Relaxed point defects in CuLuO2 (R-3m)

Each is one defect in a periodic cell, named by the atoms that it adds and removes. Nearby atoms may have rearranged, and its site needn't be the most stable one. Unless it was free, the lattice is the bulk crystal's, which may come from another functional.

One O vacancy (Cu16Lu16O31, charge +1, atomic moments summing to 0.5 μB), relaxed in r2SCAN:
63
Lattice="6.8528 -3.9565 -5.691 0 7.913 -5.691 6.8528 3.9565 5.691" pbc="T T T"
O 6.852 2.058 -7.6
O 5.189 4.9 -7.566
O 8.521 4.902 -7.562
Cu 6.849 2.1 -5.76
Cu 5.316 -1.172 -5.675
Cu 8.392 -1.174 -5.677
Cu 3.397 2.049 -5.682
Cu 10.32 2.048 -5.683
Cu 1.778 4.892 -5.682
Cu 5.177 4.855 -5.73
Cu 8.532 4.861 -5.726
Cu 11.928 4.887 -5.685
Cu 6.861 -3.387 -5.581
O 5.156 -0.985 -3.866
O 8.551 -0.985 -3.868
O 3.408 1.988 -3.869
O 6.851 1.98 -3.938
O 10.3 1.989 -3.87
O 1.742 4.938 -3.866
O 5.121 4.923 -3.906
O 8.585 4.925 -3.902
O 11.962 4.935 -3.869
O 3.423 7.903 -3.897
O 10.277 7.903 -3.897
O 6.854 7.96 -3.868
Lu 5.13 1.009 -2.879
Lu 8.576 1.01 -2.883
Lu 6.853 3.952 -2.872
Lu 5.164 6.92 -2.899
Lu 8.541 6.92 -2.893
Lu 6.854 -1.875 -2.76
Lu 3.436 3.929 -2.816
Lu 10.27 3.929 -2.813
Lu 1.814 6.874 -2.807
Lu 11.891 6.872 -2.812
Lu 6.853 9.907 -2.729
O 3.437 -0.007 -1.836
O 6.854 0.049 -1.81
O 10.269 -0.007 -1.836
O 1.685 2.961 -1.802
O 5.16 2.958 -1.809
O 8.546 2.957 -1.809
O 12.022 2.962 -1.8
O 3.45 5.94 -1.81
O 6.851 5.929 -1.845
O 10.258 5.941 -1.809
O 5.103 8.869 -1.809
O 8.603 8.87 -1.807
Cu 3.375 0.016 -0.021
Cu 10.322 0.015 -0.021
Cu 6.857 0.086 0.009
Cu 5.216 2.944 0.014
Cu 8.491 2.939 0.014
Cu 6.845 5.925 -0.021
O 8.536 2.949 1.835
O 5.169 2.951 1.836
O 6.85 5.929 1.799
Lu 3.432 1.977 2.817
Lu 10.275 1.977 2.818
Lu 6.852 7.907 2.803
Lu 5.159 4.931 2.863
Lu 8.546 4.931 2.859
O 6.854 3.978 3.97

One Lu vacancy (Cu16Lu15O32, charge -2, atomic moments summing to 1 μB), loosely relaxed in r2SCAN:
63
Lattice="6.8528 -3.9565 -5.691 0 7.913 -5.691 6.8528 3.9565 5.691" pbc="T T T"
O 6.853 3.955 -9.58
O 6.853 2 -7.557
O 5.161 4.932 -7.557
O 8.545 4.932 -7.557
Cu 6.855 1.819 -5.757
Cu 4.997 5.016 -5.758
Cu 8.703 5.017 -5.757
Cu 6.851 -3.954 -5.688
Cu 5.134 -0.962 -5.693
Cu 8.571 -0.956 -5.692
Cu 3.423 1.986 -5.688
Cu 10.274 1.98 -5.688
Cu 1.737 4.911 -5.692
Cu 11.971 4.918 -5.692
Cu 3.463 7.908 -5.695
O 6.852 1.691 -3.993
O 4.889 5.087 -3.993
O 8.818 5.088 -3.992
O 5.119 -0.996 -3.881
O 8.585 -0.994 -3.881
O 3.403 1.967 -3.885
O 10.302 1.966 -3.885
O 1.698 4.929 -3.88
O 12.006 4.929 -3.881
O 3.431 7.934 -3.883
O 6.851 7.942 -3.887
O 10.274 7.935 -3.884
Lu 6.853 -1.955 -2.889
Lu 1.736 6.91 -2.888
Lu 11.969 6.909 -2.888
Lu 1.731 1 -2.803
Lu 11.974 1.001 -2.807
Lu 5.181 1.061 -2.847
Lu 8.525 1.063 -2.845
Lu 3.51 3.957 -2.84
Lu 10.195 3.955 -2.84
Lu 5.177 6.848 -2.845
Lu 8.529 6.849 -2.85
Lu 6.853 9.868 -2.794
O 3.432 -0.025 -1.815
O 6.852 -0.028 -1.8
O 10.276 -0.024 -1.816
O 1.694 2.983 -1.813
O 12.012 2.981 -1.813
O 3.402 5.947 -1.801
O 10.301 5.947 -1.801
O 5.116 8.906 -1.812
O 8.591 8.905 -1.813
O 4.892 2.82 -1.7
O 8.811 2.823 -1.696
O 6.855 6.22 -1.705
Cu 6.852 0.007 0.002
Cu 10.246 -0.003 -0.004
Cu 5.017 2.888 0.064
Cu 8.689 2.89 0.067
Cu 6.86 6.085 0.058
O 5.165 2.978 1.864
O 8.539 2.979 1.866
O 6.853 5.908 1.858
Lu 3.426 1.977 2.839
Lu 10.278 1.977 2.839
Lu 6.852 7.911 2.838
O 6.851 3.958 3.895

One Cu vacancy (Cu15Lu16O32, charge -1), loosely relaxed in r2SCAN:
63
Lattice="6.8528 -3.9565 -5.691 0 7.913 -5.691 6.8528 3.9565 5.691" pbc="T T T"
O 6.849 3.957 -9.52
Lu 5.18 2.988 -8.585
Lu 8.523 2.99 -8.586
Lu 6.853 5.89 -8.587
O 6.854 1.955 -7.502
O 5.122 4.957 -7.505
O 8.585 4.957 -7.505
Cu 5.102 -0.922 -5.693
Cu 6.853 1.942 -5.69
Cu 3.428 1.979 -5.691
Cu 5.11 4.962 -5.693
Cu 8.597 4.964 -5.692
O 5.134 -0.982 -3.881
O 8.573 -0.983 -3.881
O 3.427 1.979 -3.873
O 6.853 1.982 -3.875
O 10.283 1.976 -3.872
O 1.715 4.938 -3.881
O 5.143 4.944 -3.878
O 8.563 4.945 -3.877
O 11.99 4.935 -3.88
O 3.431 7.917 -3.881
O 6.853 7.918 -3.872
O 10.27 7.917 -3.88
Lu 3.428 -1.977 -2.847
Lu 5.141 0.985 -2.846
Lu 8.566 0.985 -2.846
Lu 0.001 3.958 -2.846
Lu 3.424 3.959 -2.847
Lu 6.854 3.956 -2.847
Lu 10.282 3.957 -2.846
Lu 5.136 6.927 -2.848
Lu 8.57 6.926 -2.848
O 3.438 -0.002 -1.814
O 6.854 -0.004 -1.817
O 10.273 -0.002 -1.813
O 1.718 2.98 -1.814
O 5.143 2.969 -1.819
O 8.564 2.968 -1.815
O 11.991 2.975 -1.815
O 3.422 5.937 -1.818
O 6.854 5.933 -1.818
O 10.282 5.936 -1.818
O 5.134 8.897 -1.813
O 8.573 8.896 -1.815
Cu 3.503 0.002 -0.002
Cu 6.854 0.001 0.001
Cu 10.203 0.001 -0.001
Cu 8.597 2.949 0
Cu 1.753 3.035 -0.002
Cu 5.109 2.95 -0.003
Cu 3.426 5.935 0
Cu 6.853 5.972 -0.003
Cu 5.101 8.835 -0.001
Cu 8.605 8.836 -0.002
O 5.122 2.958 1.809
O 8.584 2.957 1.812
O 6.852 5.958 1.81
Lu 3.428 1.98 2.844
Lu 6.851 2.027 2.894
Lu 5.183 4.921 2.894
Lu 8.528 4.927 2.893
O 6.858 3.959 3.827

One interstitial Lu atom (Cu16Lu17O32, charge +3), loosely relaxed in r2SCAN:
65
Lattice="6.8528 -3.9565 -5.691 0 7.913 -5.691 6.8528 3.9565 5.691" pbc="T T T"
O 7.031 4.058 -9.813
Lu 8.568 2.952 -8.498
Lu 6.839 5.944 -8.5
Lu 10.295 5.942 -8.498
Lu 6.846 -0.021 -8.434
Lu 3.404 5.939 -8.434
O 6.842 2.028 -7.498
O 5.177 4.909 -7.498
O 8.566 4.947 -7.508
Cu 8.575 -0.069 -5.725
Cu 6.923 1.918 -5.679
Cu 10.214 1.918 -5.681
Cu 3.481 2.009 -5.706
Cu 8.565 4.947 -5.685
Cu 5.123 5.034 -5.68
Cu 12.017 5.032 -5.68
Cu 4.229 7.443 -5.731
Cu 12.911 7.447 -5.73
Cu 6.765 7.883 -5.68
Cu 10.369 7.888 -5.678
Cu 5.067 -0.95 -5.604
Cu 1.709 4.866 -5.605
O 8.568 -1.192 -4.123
O 3.246 8.019 -4.127
O 3.491 2.013 -3.882
O 6.808 1.959 -3.865
O 10.322 1.96 -3.866
O 5.1 4.916 -3.867
O 8.564 4.944 -3.868
O 12.035 4.918 -3.866
O 6.858 7.961 -3.866
O 10.276 7.964 -3.863
O 5.083 -0.957 -3.778
O 1.71 4.885 -3.779
Lu 8.566 1.003 -2.888
Lu 5.153 6.916 -2.891
Lu 11.983 6.917 -2.892
Lu 6.853 3.957 -2.825
Lu 10.279 3.959 -2.827
Lu 8.567 6.92 -2.828
Lu 5.126 1.007 -2.747
Lu 12.005 1.006 -2.745
Lu 3.432 3.935 -2.75
Lu 6.876 9.896 -2.748
O 6.901 -0.013 -1.808
O 10.23 -0.013 -1.805
O 8.567 2.919 -1.833
O 3.441 5.982 -1.809
O 6.809 5.959 -1.831
O 10.323 5.96 -1.834
O 5.106 8.865 -1.808
O 5.159 2.98 -1.732
O 11.97 2.979 -1.732
O 8.564 8.875 -1.733
O 3.229 0.116 -1.636
O 1.715 2.743 -1.642
Lu 1.717 0.986 0.004
Cu 8.571 2.912 -0.014
Cu 6.8 5.969 -0.012
Cu 5.205 3.01 0.087
O 8.567 2.893 1.809
O 6.786 5.972 1.812
O 5.194 3 1.913
Lu 8.565 4.947 2.502
O 7.05 4.07 4.051

One interstitial Lu atom (Cu16Lu17O32, charge +2, atomic moments summing to 0.7 μB), loosely relaxed in r2SCAN:
65
Lattice="6.8528 -3.9565 -5.691 0 7.913 -5.691 6.8528 3.9565 5.691" pbc="T T T"
O 7.068 4.081 -9.826
Lu 8.568 2.959 -8.49
Lu 6.839 5.946 -8.494
Lu 10.293 5.944 -8.493
Lu 6.837 -0.026 -8.433
Lu 3.407 5.938 -8.385
O 6.818 2.036 -7.517
O 5.198 4.859 -7.538
O 8.566 4.952 -7.497
Cu 8.572 -0.037 -5.75
Cu 6.892 1.925 -5.692
Cu 10.244 1.926 -5.693
Cu 3.512 2.013 -5.707
Cu 8.565 4.958 -5.673
Cu 12.006 5.046 -5.705
Cu 5.132 5.053 -5.705
Cu 4.274 7.46 -5.745
Cu 12.861 7.457 -5.746
Cu 6.775 7.873 -5.68
Cu 10.356 7.879 -5.679
Cu 5.055 -0.956 -5.578
Cu 1.714 4.861 -5.575
O 8.567 -1.171 -4.136
O 3.205 8.042 -4.136
O 3.508 2.007 -3.878
O 6.782 1.961 -3.872
O 10.347 1.963 -3.873
O 5.108 4.861 -3.876
O 8.565 4.944 -3.855
O 12.025 4.867 -3.876
O 6.913 7.983 -3.851
O 10.225 7.985 -3.851
O 5.071 -0.952 -3.751
O 1.711 4.881 -3.754
Lu 5.151 6.913 -3.009
Lu 11.982 6.916 -3
Lu 8.565 1.001 -2.932
Lu 6.854 3.954 -2.815
Lu 10.277 3.956 -2.816
Lu 8.567 6.92 -2.796
Lu 5.125 0.995 -2.69
Lu 12.009 0.997 -2.695
Lu 3.444 3.931 -2.745
Lu 6.875 9.893 -2.703
O 6.945 -0.009 -1.825
O 10.19 -0.007 -1.823
O 8.567 2.905 -1.827
O 3.464 5.992 -1.827
O 6.781 5.962 -1.842
O 10.351 5.961 -1.84
O 5.085 8.816 -1.847
O 5.164 2.981 -1.705
O 11.967 2.981 -1.707
O 8.566 8.871 -1.697
O 3.19 0.141 -1.626
O 1.715 2.76 -1.646
Lu 1.714 0.989 -0.001
Cu 8.571 2.882 -0.002
Cu 6.77 5.971 -0.018
Cu 5.221 2.999 0.115
O 8.568 2.883 1.826
O 6.772 5.965 1.811
O 5.207 3.006 1.942
Lu 8.566 4.946 2.497
O 7.083 4.094 4.063

O in place of one Lu atom (Cu16Lu15O33, charge -3), loosely relaxed in r2SCAN:
64
Lattice="6.8528 -3.9565 -5.691 0 7.913 -5.691 6.8528 3.9565 5.691" pbc="T T T"
O 6.807 3.929 -9.59
O 8.498 4.905 -7.66
O 6.813 1.997 -7.559
O 5.137 4.898 -7.557
Cu 8.868 5.11 -5.941
Cu 6.824 1.796 -5.759
Cu 4.97 5.004 -5.757
Cu 8.527 -0.946 -5.694
Cu 10.239 1.977 -5.684
Cu 11.935 4.903 -5.694
Cu 3.451 7.861 -5.695
Cu 6.83 7.881 -5.683
Cu 10.218 7.882 -5.695
Cu 13.64 7.879 -5.692
O 9.263 5.343 -4.232
O 6.817 1.661 -3.988
O 4.849 5.07 -3.986
O 5.063 -1.009 -3.86
O 8.533 -1.001 -3.89
O 3.37 1.944 -3.864
O 10.267 1.974 -3.877
O 1.66 4.888 -3.86
O 11.996 4.882 -3.872
O 3.402 7.889 -3.891
O 6.843 7.906 -3.877
O 10.227 7.945 -3.874
O 8.165 4.711 -3.356
Lu 6.797 -1.974 -2.913
Lu 1.691 6.873 -2.913
Lu 11.924 6.884 -2.924
Lu 1.701 0.98 -2.776
Lu 5.154 1.043 -2.833
Lu 8.493 1.028 -2.85
Lu 11.927 0.978 -2.785
Lu 3.481 3.936 -2.832
Lu 10.167 3.92 -2.751
Lu 13.669 3.933 -2.813
Lu 5.139 6.841 -2.849
Lu 8.478 6.841 -2.755
Lu 6.813 9.838 -2.782
Lu 10.243 9.866 -2.813
O 6.822 -0.062 -1.798
O 10.242 -0.087 -1.827
O 3.412 -0.034 -1.806
O 1.678 2.967 -1.805
O 11.968 2.957 -1.786
O 3.361 5.935 -1.8
O 10.296 5.944 -1.777
O 5.048 8.911 -1.826
O 8.549 8.881 -1.786
O 4.896 2.824 -1.711
O 8.892 2.665 -1.597
O 6.756 6.367 -1.598
Cu 11.932 2.971 0.023
Cu 10.253 5.926 0.025
Cu 8.54 8.836 0.023
Cu 8.721 2.803 0.148
Cu 5.016 2.889 0.055
Cu 6.795 6.153 0.148
O 5.155 2.974 1.854
O 8.502 2.962 1.927
O 6.817 5.879 1.926
Lu 3.399 1.961 2.755
O 6.807 3.929 3.898

O in place of one Lu atom (Cu16Lu15O33, charge -5), relaxed in r2SCAN:
64
Lattice="6.8528 -3.9565 -5.691 0 7.913 -5.691 6.8528 3.9565 5.691" pbc="T T T"
O 6.846 3.98 -9.629
Lu 5.135 3.037 -8.539
Lu 8.561 3.037 -8.543
Lu 6.85 0.053 -8.334
Lu 3.401 5.969 -8.184
Lu 10.289 5.972 -8.195
O 6.851 2.099 -7.451
O 5.28 4.996 -7.544
O 8.416 4.997 -7.55
Cu 10.262 2.034 -5.709
Cu 5.175 4.993 -5.732
Cu 8.524 4.973 -5.738
Cu 6.866 2.253 -5.598
O 6.831 -0.015 -4.711
O 4.871 5.108 -3.977
O 8.832 5.107 -3.985
O 6.843 7.932 -3.962
O 3.366 2.025 -3.917
O 10.318 2.027 -3.915
O 4.771 -1.042 -3.79
O 8.914 -1.022 -3.784
O 6.853 2.407 -3.779
O 1.648 4.968 -3.798
O 12.05 4.97 -3.795
O 3.451 8.032 -3.754
O 10.25 8.034 -3.754
Lu 6.845 -1.748 -3.243
Lu 5.272 1.097 -3.134
Lu 8.423 1.106 -3.099
Lu 5.182 6.88 -2.861
Lu 8.514 6.881 -2.877
Lu 1.749 1.031 -2.794
Lu 11.946 1.034 -2.808
Lu 3.524 3.957 -2.781
Lu 10.18 3.964 -2.784
O 6.837 0.03 -1.912
O 1.724 2.994 -1.769
O 11.975 2.99 -1.778
O 3.405 5.988 -1.814
O 10.283 5.992 -1.815
O 3.377 0.088 -1.699
O 10.321 0.092 -1.701
O 4.829 2.708 -1.696
O 8.876 2.723 -1.686
O 6.853 6.251 -1.691
O 5.25 8.899 -1.739
O 8.438 8.892 -1.741
Cu 6.823 0.039 -0.096
Cu 10.237 5.987 -0.02
Cu 3.441 0.229 0.111
Cu 10.285 0.241 0.11
Cu 4.885 2.779 0.092
Cu 8.821 2.799 0.101
Cu 1.842 3.034 0.073
Cu 11.842 2.999 0.066
Cu 6.868 6.222 0.097
Cu 8.378 8.845 0.08
Cu 5.313 8.865 0.081
O 5.091 2.978 1.906
O 8.602 2.98 1.915
O 6.852 6.008 1.906
Lu 6.845 1.984 2.768
O 6.842 3.963 3.843
Cu 6.827 3.933 5.645

O in place of one Lu atom (Cu16Lu15O33, charge -2, atomic moments summing to 1 μB), loosely relaxed in r2SCAN:
64
Lattice="6.8528 -3.9565 -5.691 0 7.913 -5.691 6.8528 3.9565 5.691" pbc="T T T"
O 6.808 3.928 -9.597
O 8.498 4.907 -7.657
O 6.812 1.997 -7.55
O 5.143 4.897 -7.555
Cu 8.872 5.121 -5.94
Cu 6.815 1.798 -5.753
Cu 4.977 4.997 -5.756
Cu 8.534 -0.95 -5.695
Cu 10.237 1.973 -5.684
Cu 11.936 4.892 -5.695
Cu 3.45 7.864 -5.693
Cu 6.83 7.883 -5.686
Cu 10.206 7.895 -5.696
Cu 13.638 7.877 -5.696
O 9.262 5.342 -4.229
O 6.814 1.661 -3.99
O 4.85 5.069 -3.993
O 5.06 -1.009 -3.861
O 8.534 -0.996 -3.893
O 3.369 1.942 -3.868
O 10.266 1.973 -3.878
O 1.657 4.886 -3.861
O 11.998 4.879 -3.875
O 3.402 7.891 -3.892
O 6.842 7.906 -3.882
O 10.228 7.951 -3.875
O 8.166 4.71 -3.36
Lu 6.802 -1.975 -2.917
Lu 8.493 1.028 -2.858
Lu 5.133 6.836 -2.855
Lu 1.691 6.873 -2.912
Lu 11.929 6.885 -2.925
Lu 1.705 0.981 -2.775
Lu 5.149 1.047 -2.828
Lu 11.924 0.977 -2.788
Lu 3.484 3.935 -2.83
Lu 10.171 3.919 -2.758
Lu 13.671 3.939 -2.801
Lu 8.484 6.844 -2.762
Lu 6.812 9.836 -2.78
Lu 10.248 9.866 -2.801
O 6.822 -0.06 -1.8
O 10.239 -0.079 -1.825
O 3.41 -0.035 -1.803
O 1.678 2.966 -1.804
O 11.966 2.956 -1.781
O 3.359 5.933 -1.799
O 10.301 5.943 -1.779
O 5.049 8.907 -1.823
O 8.549 8.882 -1.782
O 4.89 2.819 -1.702
O 8.888 2.669 -1.591
O 6.76 6.365 -1.593
Cu 11.918 2.971 0.026
Cu 10.261 5.923 0.023
Cu 8.538 8.831 0.024
Cu 8.734 2.791 0.147
Cu 5.012 2.886 0.06
Cu 6.791 6.161 0.145
O 5.156 2.972 1.856
O 8.506 2.957 1.919
O 6.817 5.886 1.92
Lu 3.396 1.962 2.757
O 6.807 3.93 3.895

O in place of one Lu atom (Cu16Lu15O33, charge -4, atomic moments summing to 1 μB), loosely relaxed in r2SCAN:
64
Lattice="6.8528 -3.9565 -5.691 0 7.913 -5.691 6.8528 3.9565 5.691" pbc="T T T"
O 6.767 3.875 -9.633
Lu 8.513 2.952 -8.545
Lu 6.796 -0.019 -8.372
Lu 3.376 5.929 -8.401
Lu 10.231 5.826 -8.004
O 5.164 4.944 -7.55
O 6.811 2.016 -7.46
O 8.202 4.864 -7.512
O 10.232 5.034 -5.948
Cu 6.805 1.896 -5.658
Cu 5.14 5.006 -5.738
Cu 8.317 4.983 -5.657
Cu 6.83 7.732 -5.711
O 4.866 5.066 -3.981
O 4.979 -0.974 -3.862
O 6.809 1.686 -3.896
O 3.361 1.919 -3.873
O 10.245 1.891 -3.913
O 6.85 7.84 -3.915
O 8.659 -1.043 -3.753
O 1.599 4.896 -3.833
O 12.062 4.935 -3.813
O 8.453 5.061 -3.843
O 10.203 7.928 -3.742
O 3.377 8.003 -3.709
Lu 6.803 -1.971 -3.052
Lu 10.118 3.966 -3.081
Lu 3.453 3.938 -2.871
Lu 5.128 1.039 -2.771
Lu 8.505 1.023 -2.776
Lu 11.905 0.967 -2.78
Lu 5.141 6.845 -2.819
Lu 11.931 6.896 -2.818
Lu 1.7 0.992 -2.73
Lu 8.454 6.83 -2.706
O 6.797 -0.104 -1.82
O 11.888 2.967 -1.807
O 3.346 5.894 -1.826
O 10.262 5.854 -1.81
O 5.369 8.872 -1.841
O 8.466 8.956 -1.783
O 3.378 -0.015 -1.674
O 10.246 0.045 -1.676
O 8.862 2.852 -1.74
O 1.692 2.959 -1.712
O 4.785 2.809 -1.646
O 6.753 6.227 -1.595
Cu 8.837 2.932 0.042
Cu 11.736 2.994 0.007
Cu 3.364 5.785 -0.024
Cu 10.247 5.781 0.004
Cu 5.318 8.858 0.017
Cu 8.309 8.89 0.036
Cu 6.793 11.708 -0.048
Cu 10.205 0.137 0.138
Cu 1.878 2.931 0.114
Cu 4.778 2.859 0.144
Cu 3.388 0.139 0.152
Cu 6.788 6.166 0.174
O 4.991 2.939 1.947
O 8.611 3.02 1.85
O 6.825 5.92 1.966
Lu 6.82 1.954 2.664
O 6.817 3.889 3.842

O in place of one Cu atom (Cu15Lu16O33, charge -1), loosely relaxed in r2SCAN:
64
Lattice="6.8528 -3.9565 -5.691 0 7.913 -5.691 6.8528 3.9565 5.691" pbc="T T T"
O 7.019 4.091 -9.61
Lu 6.846 0.003 -8.517
Lu 3.428 5.934 -8.504
O 6.843 2.017 -7.563
O 5.158 4.915 -7.542
O 8.573 4.939 -7.515
Cu 5.114 -0.954 -5.664
Cu 3.489 2.04 -5.737
Cu 6.822 2.019 -5.742
Cu 1.742 4.883 -5.671
Cu 5.14 4.894 -5.724
Cu 8.578 4.935 -5.694
O 13.037 7.259 -4.902
O 5.152 -0.991 -3.852
O 8.564 -0.979 -3.88
O 3.454 2.008 -3.92
O 6.857 1.996 -3.923
O 10.293 1.997 -3.88
O 11.96 4.831 -3.871
O 1.726 4.941 -3.857
O 5.147 4.947 -3.905
O 8.573 4.947 -3.876
O 3.441 7.919 -3.895
O 6.867 7.945 -3.879
O 10.215 7.962 -3.892
Lu 12.018 6.933 -3.038
Lu 5.141 1.01 -2.885
Lu 8.586 1.006 -2.89
Lu 3.439 3.954 -2.854
Lu 6.857 3.963 -2.865
Lu 5.162 6.945 -2.884
Lu 8.575 6.943 -2.852
Lu 6.861 -1.932 -2.791
Lu 10.283 3.954 -2.804
Lu 1.753 6.911 -2.844
O 10.309 5.965 -1.864
O 3.445 0.034 -1.834
O 10.275 0.006 -1.837
O 6.86 0.052 -1.822
O 1.737 2.97 -1.82
O 5.155 2.971 -1.825
O 8.54 2.957 -1.819
O 11.997 2.96 -1.782
O 3.463 5.94 -1.824
O 6.85 5.937 -1.838
O 5.134 8.901 -1.819
O 8.57 8.9 -1.79
Cu 3.499 0.046 -0.02
Cu 10.202 0.049 -0.021
Cu 6.879 0.067 -0.002
Cu 5.117 2.935 -0.007
Cu 8.592 2.899 -0.004
Cu 1.763 3.003 -0.005
Cu 3.472 5.97 -0.004
Cu 6.826 6.017 -0.023
Cu 5.124 8.794 -0.001
O 8.61 2.94 1.806
O 5.125 2.955 1.807
O 6.851 5.995 1.787
Lu 3.434 1.985 2.832
Lu 8.546 4.943 2.817
Lu 6.865 2.044 2.921
Lu 5.192 4.935 2.882
O 6.894 4.001 3.749

O in place of one Cu atom (Cu15Lu16O33, charge -3), loosely relaxed in r2SCAN:
64
Lattice="6.8528 -3.9565 -5.691 0 7.913 -5.691 6.8528 3.9565 5.691" pbc="T T T"
O 6.854 4.021 -9.413
Lu 5.165 3.043 -8.494
Lu 8.542 3.042 -8.492
Lu 6.854 5.946 -8.487
O 6.853 1.863 -7.633
O 5.067 5.065 -7.521
O 8.643 5.067 -7.52
Cu 5.37 -0.787 -5.777
Cu 8.336 -0.79 -5.779
Cu 6.85 1.764 -5.802
Cu 3.481 7.771 -5.769
Cu 10.222 7.772 -5.773
Cu 2.123 4.956 -5.686
Cu 4.826 5.028 -5.694
Cu 8.881 5.03 -5.693
Cu 11.584 4.952 -5.685
Cu 3.397 2.186 -5.595
Cu 10.317 2.189 -5.596
O 8.464 -0.892 -3.951
O 6.851 1.977 -3.967
O 3.386 7.899 -3.965
O 10.319 7.897 -3.969
O 5.241 -0.892 -3.95
O 5.087 4.968 -3.867
O 8.617 4.969 -3.866
O 3.432 2.061 -3.781
O 10.273 2.062 -3.782
O 1.987 5.085 -3.836
O 11.72 5.085 -3.835
O 6.854 8.097 -3.722
Lu 6.853 3.996 -2.971
Lu 5.117 6.986 -2.89
Lu 8.59 6.986 -2.889
Lu 5.149 1.034 -2.835
Lu 8.557 1.035 -2.84
Lu 3.419 4.003 -2.651
Lu 10.287 4.004 -2.65
Lu 6.853 9.821 -2.063
O 3.45 -0.008 -1.889
O 10.256 -0.008 -1.893
O 1.6 3.057 -1.9
O 12.105 3.059 -1.899
O 6.852 5.938 -1.922
O 4.846 8.901 -1.853
O 8.861 8.902 -1.854
O 5.244 2.994 -1.774
O 8.463 2.993 -1.776
O 6.856 0.089 -1.717
O 3.477 6.038 -1.715
O 10.231 6.038 -1.714
Cu 6.847 5.847 -0.105
O 6.854 8.777 -0.012
Cu 6.856 0.252 0.124
Cu 5.37 2.973 0.058
Cu 8.34 2.97 0.056
O 6.852 5.9 1.714
O 5.217 3.007 1.868
O 8.49 3.007 1.866
Lu 6.854 8.084 2.147
Lu 3.424 2.036 2.604
Lu 10.283 2.035 2.605
Lu 5.222 4.96 2.92
Lu 8.484 4.959 2.918
O 6.854 4.038 3.99

O in place of one Cu atom (Cu15Lu16O33, charge -2, atomic moments summing to 1 μB), relaxed in r2SCAN:
64
Lattice="6.8528 -3.9565 -5.691 0 7.913 -5.691 6.8528 3.9565 5.691" pbc="T T T"
O 6.855 4.025 -9.406
Lu 5.169 3.041 -8.508
Lu 8.538 3.042 -8.504
Lu 6.854 5.953 -8.5
O 6.853 1.872 -7.611
O 5.054 5.062 -7.514
O 8.655 5.064 -7.512
Cu 5.359 -0.79 -5.772
Cu 8.348 -0.792 -5.774
Cu 6.851 1.79 -5.781
Cu 3.484 7.808 -5.766
Cu 10.219 7.808 -5.768
Cu 1.987 4.977 -5.691
Cu 4.904 5.029 -5.695
Cu 8.803 5.031 -5.693
Cu 11.719 4.974 -5.691
Cu 3.411 2.136 -5.603
Cu 10.3 2.139 -5.603
O 3.395 7.902 -3.96
O 10.31 7.9 -3.962
O 5.227 -0.898 -3.948
O 8.478 -0.899 -3.95
O 6.851 1.983 -3.95
O 5.078 4.962 -3.875
O 8.626 4.963 -3.873
O 3.431 2.068 -3.788
O 10.273 2.068 -3.788
O 1.963 5.062 -3.848
O 11.744 5.06 -3.849
O 6.853 8.075 -3.756
Lu 6.853 3.99 -2.952
Lu 5.125 6.982 -2.888
Lu 8.582 6.982 -2.887
Lu 5.145 1.032 -2.838
Lu 8.559 1.032 -2.841
Lu 3.422 4 -2.643
Lu 10.284 4.001 -2.643
Lu 6.853 9.893 -2.245
O 3.444 -0.011 -1.886
O 10.262 -0.01 -1.888
O 1.581 3.07 -1.902
O 12.126 3.072 -1.9
O 6.853 5.938 -1.913
O 5.235 2.994 -1.766
O 8.473 2.993 -1.767
O 4.887 8.911 -1.846
O 8.821 8.912 -1.847
O 6.854 0.08 -1.738
O 3.47 6.037 -1.723
O 10.238 6.037 -1.724
Cu 6.851 5.816 -0.097
O 6.853 8.843 -0.001
Cu 6.855 0.214 0.097
Cu 5.373 2.971 0.066
Cu 8.333 2.968 0.065
O 6.853 5.897 1.718
O 5.257 2.981 1.887
O 8.446 2.979 1.885
Lu 6.853 8.046 2.283
Lu 3.426 2.038 2.613
Lu 10.28 2.037 2.611
Lu 5.212 4.968 2.917
Lu 8.495 4.966 2.915
O 6.855 4.065 3.972

Lu in place of one O atom (Cu16Lu17O31, charge +1), loosely relaxed in r2SCAN:
64
Lattice="6.8528 -3.9565 -5.691 0 7.913 -5.691 6.8528 3.9565 5.691" pbc="T T T"
Lu 6.851 0.016 -8.441
Lu 3.426 5.953 -8.36
Lu 10.275 5.951 -8.349
O 5.277 4.926 -7.553
O 8.422 4.922 -7.557
O 6.855 2.063 -7.523
Cu 2.627 4.52 -5.76
Cu 11.09 4.522 -5.761
Cu 3.434 2.119 -5.714
Cu 6.853 2.099 -5.686
Cu 10.268 2.135 -5.714
Cu 5.09 4.863 -5.693
Cu 8.627 4.851 -5.695
Cu 6.85 7.861 -5.675
Cu 3.443 7.972 -5.558
Cu 10.249 7.963 -5.557
Cu 6.873 -3.442 -5.343
O 1.476 5.062 -4.142
O 12.245 5.076 -4.142
O 3.369 1.888 -3.871
O 10.332 1.883 -3.868
O 6.851 2.013 -3.86
O 6.851 7.824 -3.853
O 5.052 -0.954 -3.837
O 8.653 -0.954 -3.835
O 5.221 5.028 -3.844
O 8.479 5.027 -3.844
O 3.517 7.974 -3.734
O 10.191 7.971 -3.733
Lu 3.429 3.953 -3.055
Lu 10.279 3.954 -3.07
Lu 6.853 -1.868 -2.896
Lu 5.118 1.027 -2.818
Lu 8.585 1.026 -2.818
Lu 6.852 3.98 -2.769
Lu 1.756 6.937 -2.844
Lu 11.951 6.936 -2.84
Lu 1.712 0.971 -2.681
Lu 11.987 0.974 -2.679
Lu 5.156 6.926 -2.68
Lu 8.545 6.925 -2.688
O 3.335 5.843 -1.879
O 10.366 5.846 -1.878
O 6.851 0.032 -1.803
O 1.753 3.038 -1.804
O 5.054 3.023 -1.831
O 8.654 3.026 -1.838
O 11.95 3.041 -1.808
O 3.452 0.029 -1.686
O 10.249 0.03 -1.683
O 6.852 5.926 -1.658
O 5.387 9.023 -1.663
O 8.331 9.016 -1.659
Lu 6.857 9.703 -0.093
Cu 1.71 2.906 0.029
Cu 11.99 2.916 0.026
Cu 5.017 3.027 -0.002
Cu 8.688 3.03 -0.009
Cu 6.848 5.886 0.155
O 5.042 3.018 1.831
O 8.663 3.02 1.824
O 6.851 5.891 1.976
Lu 6.854 1.999 2.456
O 6.853 3.723 4.051
